BaCaH2O2At2 (Cm)

This crystal was modelled from CaHOAt (C2/m; itself a constructed crystal) by replacing 50% of the Ca by Ba in an ordered pattern.

HSE06: hybrid DFT, gave the structure
r2SCAN: meta-GGA DFT, relaxed for itself
PET-MAD-S 1.6: machine-learned potential, relaxed for itself

Computing times, on virtual CPUs of a shared AMD EPYC server
Method | k-points | One run
HSE06 | 6×6×4 | 83 s on 8 CPUs
r2SCAN | 6×6×4 | 2.1 min on 1 CPU
r2SCAN+D3(BJ) | 6×6×4 | 60 s on 1 CPU
HSE03 | 4×4×2 | 1.7 min on 2 CPUs
PET-MAD-S 1.6 | n/a | under 1 s on 1 CPU
One run is the wall time to compute the 8-atom cell from scratch, at fixed geometry with those k-points, plus any analysis of its bands, orbitals and charges, which differs between methods. Semilocal runs correct the energies, forces and stresses of HSE03 for a coarse k-mesh, and a single run's time leaves them out.

Spin-orbit coupling splits the 6p bands of At by 2 eV or more, so the gaps, masses and densities of states of a method without it are rough.

The crystal is monoclinic (Cm). Its primitive cell in POSCAR format:
BaCaH2O2At2
1.0
6.386 -2.2088 -0.0816
6.386 2.2088 -0.0816
-2.5939 0 7.3884
H O Ba Ca At
2 2 1 1 2
Direct
0.413 0.413 0.6541
0.5929 0.5929 0.4056
0.3334 0.3334 0.627
0.6693 0.6693 0.4114
0.2064 0.2064 0.271
0.7919 0.7919 0.7019
0.0924 0.0924 0.7728
0.9006 0.9006 0.1563

Ba has 3 O at 2.58 to 2.70 Å; Ca has 1 At at 3.35 and 3 O at 2.28 to 2.39 Å.

Property | Method and value
Band gap (eV) | HSE06 gives 3.58, r2SCAN gives 3.31
Formation energy (eV/atom) | HSE06 gives −1.994, r2SCAN gives −2.025
Volume per atom (Å³) | HSE06 gives 25.94, r2SCAN gives 25.67, PET-MAD-S 1.6 gives 26.10
Bulk modulus (GPa) | PET-MAD-S 1.6 gives 20
Harmonic-mean electron mass (m_e) | r2SCAN gives 0.282

In HSE06 the gap is indirect.

At 0 K, HSE06 finds no imaginary vibration at the zone centre. Its HSE06 energy of mixing from CaHOAt and BaHOAt in the C2/m structure is +14 meV/atom.